Relaxed structures from a DFT study of an O vacancy near the interface of amorphous Al2O3 on amorphous InGaZnO4

They can include metastable forms and reference structures, such as a clean host or a free molecule. Learned potentials proposed many of the starting structures, and made any amorphous part.

A periodic cell (Al104Ga40In40O315Zn40, charge +1, net moment 1 μB), relaxed in HSE06:
539
Lattice="11 11 0 -11 11 0 0 0 25.6374" pbc="T T T"
O -3.422 9.458 0.221
O 7.579 9.462 0.207
O 0.27 9.9 0.225
O 0.254 20.897 0.223
Ga -2.702 3.748 0.296
Ga -2.693 14.751 0.305
In 2.581 3.951 0.496
In 2.589 14.944 0.477
O -5.314 7.186 0.623
O 5.696 7.193 0.631
Zn -4.084 11.222 0.663
Zn 6.917 11.226 0.65
Zn -7.468 11.547 0.664
Zn 3.554 11.54 0.664
In -1.592 9.069 1.047
In -1.597 20.066 1.044
O -2.024 5.322 1.069
In -0.05 6.125 1.147
In -7.43 7.514 1.064
In 3.576 7.515 1.065
O 1.389 7.7 1.114
Ga -5.314 16.308 1.067
O -2.021 16.327 1.074
Ga 5.685 16.305 1.057
In -0.046 17.127 1.143
O 1.385 18.706 1.108
O -5.164 14.22 1.174
O 5.84 14.219 1.157
O 3.836 5.395 1.287
O 3.834 16.392 1.276
O -1.925 2.681 1.607
Zn -0.014 2.877 1.611
O -7.668 9.812 1.584
O 3.338 9.805 1.578
O -7.951 13.206 1.638
O 3.065 13.207 1.629
O -1.91 13.681 1.61
Zn -0.001 13.881 1.615
O 0.378 0.946 1.718
O 0.393 11.95 1.719
Zn -9.546 9.641 1.815
Zn 1.46 9.636 1.822
O 0.915 4.468 2.182
O 0.922 15.473 2.179
O -5.185 11.285 2.332
O 5.806 11.287 2.311
O -1.348 7.527 2.518
O -2.201 10.563 2.474
O 8.799 10.558 2.475
O -1.342 18.529 2.514
Ga -5.192 13.106 2.569
Ga 5.807 13.108 2.556
O -4.623 5.571 2.845
Zn -2.565 5.794 2.922
O -4.625 16.568 2.852
Zn -2.56 16.802 2.925
O -6.712 7.703 3.07
O 4.284 7.7 3.071
Ga -0.634 11.286 3.073
Ga 10.362 11.284 3.083
Ga -8.158 13.019 3.438
Ga 2.847 13.021 3.427
Zn -2.152 2.86 3.515
O 0.404 9.717 3.486
In -6.739 9.88 3.466
In 4.265 9.879 3.46
Zn -2.146 13.856 3.514
O 0.409 20.72 3.487
O 1.061 6.711 3.711
O 1.072 17.716 3.706
O -3.838 13.057 3.821
O 7.159 13.052 3.808
O -6.401 13.666 3.881
O 4.602 13.666 3.873
Ga -0.251 18.971 3.943
Ga 1.348 4.869 3.968
Ga -0.26 7.969 3.95
Zn -6.014 15.678 3.971
Zn 4.998 15.675 3.966
Ga 1.358 15.873 3.961
In -3.631 10.909 4.128
In 7.375 10.91 4.122
O -8.098 11.35 4.141
O 2.902 11.348 4.124
O -1.707 4.553 4.261
Zn 2.878 7.115 4.271
In -4.994 7.332 4.285
In 6.008 7.332 4.274
O -1.695 15.551 4.252
Zn 2.886 18.118 4.277
O 1.636 3.006 4.36
O -4.985 9.39 4.415
O 6.022 9.389 4.399
O 1.645 14.008 4.358
O -0.892 1.451 4.481
O -0.883 12.453 4.472
O 3.206 5.178 4.573
O 3.217 16.181 4.561
O -3.12 6.91 5.011
Zn -9.4 10.176 5.038
Zn 1.603 10.183 5.029
O -3.112 17.906 4.99
O -8.03 8.833 5.134
O 2.962 8.832 5.127
O -2.266 10.073 5.496
O 8.74 10.075 5.493
Ga -5.295 13.415 5.502
Ga 5.706 13.41 5.496
O -4.836 15.221 5.522
O 6.168 15.214 5.518
Zn 0.129 2.95 5.667
O -0.39 8.115 5.743
Zn 0.138 13.962 5.667
O -0.379 19.119 5.737
O 0.85 4.911 5.893
O -4.429 11.889 5.948
O 6.57 11.88 5.933
O 0.864 15.916 5.886
In -2.752 16.015 5.938
In -2.768 5.014 5.952
O -5.948 6.853 6.129
O 5.048 6.852 6.111
In 2.78 4.051 6.39
In 2.797 15.045 6.37
In -1.236 11.544 6.463
In 9.761 11.538 6.486
In -2.359 19.232 6.545
In -2.366 8.236 6.565
O -6.856 13.348 6.595
O 4.145 13.332 6.585
Zn 0.26 6.545 6.717
O -10.193 10.737 6.731
O 0.809 10.745 6.722
Zn 0.283 17.553 6.712
In -7.127 8.318 6.939
In 3.864 8.307 6.929
O -1.266 2.601 7.04
O -1.251 13.599 7.029
Zn -8.252 11.951 7.111
Zn 2.752 11.95 7.111
O 1.494 2.533 7.181
O 1.504 13.537 7.182
O -6.845 10.415 7.309
O 4.143 10.405 7.296
Zn -5.363 16.401 7.349
Zn -5.371 5.409 7.385
O -1.628 6.32 7.374
O -1.612 17.322 7.35
O 1.716 7.706 7.612
O 1.729 18.712 7.618
In -4.634 10.842 7.684
In 6.368 10.829 7.665
O -3.578 4.432 7.782
O -3.937 8.843 7.83
O 7.057 8.825 7.792
O -3.561 15.439 7.767
Ga 0.815 9.322 7.917
Ga 0.813 20.32 7.935
O 3.993 4.52 8.02
O 3.989 15.505 8.004
O -2.557 11.44 8.138
O 8.436 11.424 8.151
In -2.904 13.568 8.483
In 8.08 13.557 8.513
Ga -6.58 13.729 8.556
Ga 4.418 13.731 8.556
O -0.869 9.085 8.663
O -4.909 12.913 8.671
O 6.079 12.888 8.656
O -0.86 20.078 8.7
In 0.212 3.01 8.789
In 0.269 14.034 8.803
Zn -2.461 5.514 9.016
O 4.189 8.336 9.024
O -6.789 8.352 9.035
Zn -2.444 16.535 8.987
O -7.668 12.191 9.12
O 3.333 12.182 9.129
O 5.934 6.128 9.244
Ga -7.108 10.247 9.206
Ga 3.878 10.233 9.187
O -5.08 6.127 9.28
O -9.014 9.782 9.355
O 1.966 9.788 9.353
O -0.05 1.099 9.565
O -1.581 3.791 9.643
Zn 2.232 7.593 9.568
In 6.295 8.153 9.621
O -0.042 12.148 9.63
O -1.553 14.806 9.604
Zn 2.271 18.626 9.578
In -4.698 8.155 9.657
O -5.304 10.425 9.816
O 5.694 10.382 9.78
O 1.624 3.911 9.986
In -1.63 10.924 9.956
In 9.364 10.905 9.992
O 1.691 14.92 10.005
Ga -1.027 7.92 10.15
Zn -9.344 11.52 10.135
O -2.678 7.065 10.235
Zn 1.667 11.523 10.168
O -2.662 18.056 10.228
Ga -1.005 18.919 10.196
Ga 4.679 5.314 10.292
O 0.465 6.928 10.398
O 4.532 14.448 10.373
O -6.506 14.455 10.37
Ga 4.714 16.306 10.378
O 0.512 17.961 10.421
Zn 6.13 12.232 10.554
Zn -4.855 12.282 10.582
O -2.897 12.501 10.598
O 8.082 12.477 10.597
O 3.214 6.436 10.742
O 3.235 17.456 10.774
Ga 2.831 3.031 11.142
Ga 2.877 14.031 11.177
O -1.251 9.393 11.313
O -1.27 20.373 11.365
In 1.106 5.3 11.583
In -1.753 13.872 11.645
In 1.274 16.387 11.6
O -8.825 12.425 11.707
O 2.176 12.442 11.744
In -1.834 2.811 11.752
Ga 4.215 7.543 11.942
O 5.9 8.478 11.939
O -7.588 9.397 11.869
O 3.379 9.371 11.868
Zn -3.466 17.26 11.932
O 5.431 5.929 11.983
O -5.544 5.952 12.038
Zn -3.447 6.267 11.988
Ga -6.753 7.548 11.995
O -5.094 8.516 11.958
O 5.259 12.202 12.247
O -0.044 14.787 12.187
O -0.074 3.642 12.271
O -5.709 12.311 12.297
O -2.884 4.508 12.41
Zn 5.005 10.32 12.422
Zn -5.998 10.399 12.434
O -2.868 15.506 12.385
O 2.747 4.244 12.489
O 2.874 15.274 12.501
O -0.874 1.05 12.822
O -0.851 12.209 12.86
Ga 0.946 1.279 13.057
Ga -1.209 8.93 13.101
Ga 0.986 12.302 13.128
O -2.704 7.763 13.215
O -2.688 18.718 13.237
Ga -1.2 19.934 13.172
Zn 4.215 5.005 13.321
Ga -8.695 9.125 13.341
Ga 2.281 9.113 13.35
O 0.544 8.277 13.433
Zn 4.38 15.903 13.44
O 3.283 7.334 13.495
O 3.28 18.372 13.525
O 0.563 19.281 13.451
O 0.54 5.602 13.635
Ga 6.689 8.394 13.749
Ga 5.944 13.021 13.702
O 0.696 16.616 13.705
Ga -4.309 8.465 13.761
Ga -5.074 13.163 13.757
O 7.793 13.161 13.784
O -9.441 10.765 13.913
O -3.235 13.27 13.911
Al 0.074 15.019 13.931
O 1.539 10.761 13.953
O 5.88 14.821 14.037
Al -3.241 4.044 14.072
Al 0.048 3.975 14.056
O 6.24 10.133 14.089
O -4.752 10.218 14.076
O -5.147 15.02 14.104
Al -3.116 15.084 14.063
O 1.019 2.528 14.354
O 1.063 13.641 14.357
Al 0.626 6.965 14.648
O -1.508 9.941 14.583
O 9.487 9.885 14.698
Al 0.709 18.004 14.692
In 9.308 12.028 14.807
In -1.698 12.06 14.814
O -1.56 3.786 14.856
O -1.453 14.932 14.86
O -3.518 5.576 15.039
O 3.102 9.198 15.114
O -7.854 9.25 15.117
O -3.46 16.561 15.064
O 5.756 7.478 15.197
O -5.242 7.629 15.221
O 4.055 5.65 15.284
Al -7.309 7.53 15.337
Al 3.63 7.463 15.322
O 5.326 12.424 15.384
O -5.665 12.515 15.415
Al -5.209 16.406 15.449
O 4.164 16.71 15.353
O -0.81 7.229 15.61
Al -9.027 10.453 15.64
O 1.954 6.76 15.739
Al 1.96 10.424 15.696
Al 6.186 10.897 15.68
Al -4.812 10.963 15.674
O -0.734 18.24 15.665
Al -5.142 5.684 15.835
O 2.029 17.791 15.795
O 3.07 3.393 15.88
O 3.099 14.416 15.874
Al -1.166 8.969 16.037
Al -2.273 17.463 16.024
Al 1.407 2.508 16.104
O 0.663 4.253 16.115
Al 2.421 5.034 16.093
Al -2.374 6.492 16.085
Al 1.424 13.546 16.122
Al 2.526 16.073 16.137
O -3.169 11.311 16.231
O 7.82 11.288 16.229
Al -1.142 19.955 16.2
O -8.729 11.996 16.337
O 2.243 12.006 16.319
O -2.801 8.261 16.373
O 0.456 9.662 16.393
O -0.466 12.896 16.409
Al 4.62 13.749 16.424
O 0.73 15.279 16.396
O -2.829 19.137 16.412
O 0.53 20.655 16.37
O -0.459 1.856 16.475
Al -6.42 13.778 16.482
Al -1.167 3.56 16.669
Al -1.12 14.589 16.685
O 5.539 9.685 16.778
O -5.448 9.779 16.797
O 5.767 15.095 16.785
O -5.253 15.173 16.805
Al 6.461 8.121 16.882
Al -4.48 8.235 16.929
O -2.069 5.123 17.201
O -2.921 13.787 17.24
O -2.112 16.158 17.233
O 3.968 7.626 17.279
O -6.986 7.69 17.31
O 8.082 13.78 17.252
O -4.314 6.402 17.351
Al -3.7 4.292 17.632
Al -3.704 15.272 17.633
O 2.725 10.145 17.669
O -8.227 10.18 17.74
Al 4.182 9.278 17.828
Al -3.087 12.132 17.791
Al 7.893 12.127 17.777
O 2.513 5.199 17.862
Al -6.764 9.333 17.871
O 4.308 12.914 17.93
O 2.626 16.237 17.903
O -6.691 12.956 17.984
O 1.538 2.563 18.081
Al 0.974 9.569 18.105
O 1.541 13.545 18.11
Al 1.049 20.585 18.068
Al 2.638 12.042 18.156
Al -8.351 12.054 18.174
Al 2.737 6.855 18.338
Al 2.786 17.905 18.35
O -0.828 20.063 18.439
O -0.679 3.501 18.504
O -0.712 14.492 18.521
Al 1.153 15.332 18.492
Al -0.116 1.777 18.641
Al 1.143 4.294 18.64
O 1.388 7.936 18.574
O -0.795 9.083 18.602
O 6.478 11.48 18.627
O 1.403 18.957 18.577
O 6.663 8.33 18.677
O -4.261 8.501 18.715
O -4.504 11.535 18.668
O 9.323 11.791 18.746
Al -0.095 12.794 18.717
O -10.145 11.181 18.836
O -1.654 11.803 18.758
O 0.107 16.759 18.807
O 0.116 5.739 18.899
O 0.882 11.192 18.859
Al -3.793 6.786 19.141
Al -1.543 5.041 19.214
Al -1.51 16.052 19.213
O -3.535 4.733 19.331
O -2.057 6.824 19.322
Al -0.303 7.427 19.287
O -3.589 15.814 19.308
Al -3.743 17.773 19.343
Al -0.266 18.429 19.257
O -2.022 17.841 19.417
Al -5.87 12.498 19.51
Al 5.124 12.484 19.467
O 4.544 9.328 19.611
Al 9.502 10.266 19.604
O -6.429 9.353 19.654
Al -1.507 10.296 19.675
Al 6.362 9.926 19.77
Al -4.608 9.962 19.815
O 3.479 6.71 19.942
O -7.653 11.878 19.912
O 3.354 11.863 19.882
O 3.475 17.771 19.973
O 1.872 4.23 20.344
O -5.041 6.384 20.346
O 1.828 15.285 20.306
O 0.443 1.897 20.448
O 8.004 10.065 20.425
O 5.995 13.783 20.438
O 5.948 6.371 20.46
O -2.997 10.179 20.522
O 0.446 12.898 20.488
O -4.989 13.801 20.467
Al 4.826 7.751 20.744
Al -10.035 11.182 20.716
Al 0.976 11.182 20.747
Al -6.134 7.762 20.762
O -8.938 9.749 20.848
Al -4.889 15.6 20.846
Al 6.154 15.614 20.777
O -1.234 4.701 20.943
O 2.067 9.741 20.854
Al 3.755 10.453 20.943
O 5.587 11.329 20.864
O -5.417 11.353 20.905
O -1.227 15.697 20.935
O 0.102 7.463 21.012
Al -7.249 10.448 20.965
Al 2.945 16.47 21.03
O 0.147 18.453 20.978
Al 2.943 5.457 21.059
O -0.557 10.365 21.108
O -0.562 21.332 21.052
O 6.2 8.775 21.414
Al 1.305 14.032 21.445
Al 1.289 2.988 21.473
O -4.776 8.777 21.462
O 4.37 15.553 21.604
O 4.357 4.539 21.65
Al 0.054 5.769 21.811
Al 1.653 8.161 21.779
Al -4.387 12.653 21.837
Al 6.601 12.656 21.804
Al 0.082 16.768 21.807
Al 1.682 19.161 21.769
O 3.613 8.24 22.004
O -7.37 8.284 22.01
O 1.827 6.274 22.148
Al -3.398 9.62 22.149
Al 7.597 9.606 22.092
O 8.262 13.336 22.238
O 1.851 17.28 22.16
O -3.82 4.844 22.296
O -2.728 13.339 22.257
O -3.808 15.835 22.318
Al -2.135 4.192 22.387
Al -2.115 15.197 22.395
O -10.02 11.445 22.524
O -8.33 13.439 22.509
O 2.683 13.455 22.477
O 0.437 3.974 22.63
O 1.008 11.435 22.554
O 0.446 14.987 22.628
O 3.871 10.937 22.741
O -7.141 10.936 22.764
Al -0.39 10.229 22.891
Al -6.874 14.336 22.931
Al 4.142 14.357 22.893
Al -0.403 21.217 22.853
O -1.938 9.071 23.003
O 9.052 9.059 22.959
O -4.004 11.103 23.02
O 7 11.09 22.967
O -1.216 5.93 23.087
O -5.395 13.385 23.132
O 5.605 13.38 23.108
O -1.21 16.938 23.065
O 0.76 8.834 23.278
Al -8.555 11.834 23.302
Al 2.474 11.857 23.301
O 0.756 19.838 23.261
O 5.034 6.441 23.594
O -5.966 6.453 23.563
Al -6.85 7.919 23.633
Al 4.15 7.906 23.631
Al -4.423 5.758 23.698
Al -5.652 10.839 23.732
Al 5.359 10.833 23.708
Al -4.42 16.751 23.718
Al -1.717 18.453 23.748
Al -1.717 7.452 23.762
Al -2.292 12.723 23.876
Al 8.703 12.719 23.856
O -1.692 3.536 24.189
O -3.418 7.158 24.183
O -5.633 9.133 24.241
O 5.374 9.125 24.216
O -1.005 11.527 24.186
O 9.981 11.512 24.162
O -1.677 14.543 24.2
O -3.414 18.156 24.179
Al 0.095 3.917 24.321
Al 0.111 14.919 24.321
O -6.945 14.461 24.69
O 4.061 14.468 24.66
O 2.835 8.045 24.761
O 2.83 19.05 24.759
Al 1.045 8.383 25.011
O -8.875 11.517 24.959
O 2.152 11.532 24.959
Al -5.285 13.64 25.028
Al 5.715 13.64 25.005
Al 1.038 19.386 25
O -4.311 4.61 25.089
O -4.308 15.609 25.108
O 0.998 5.112 25.218
O -0.733 7.651 25.227
Al -4.441 8.216 25.183
Al 6.559 8.216 25.175
O -5.806 11.808 25.226
O 5.2 11.802 25.2
O -3.495 12.96 25.179
O 7.501 12.951 25.161
O 1.004 16.122 25.214
O -0.736 18.653 25.213
O 0.552 2.55 25.323
O 0.583 13.56 25.326
Al 0.417 0.726 25.486
Al 0.443 11.733 25.489
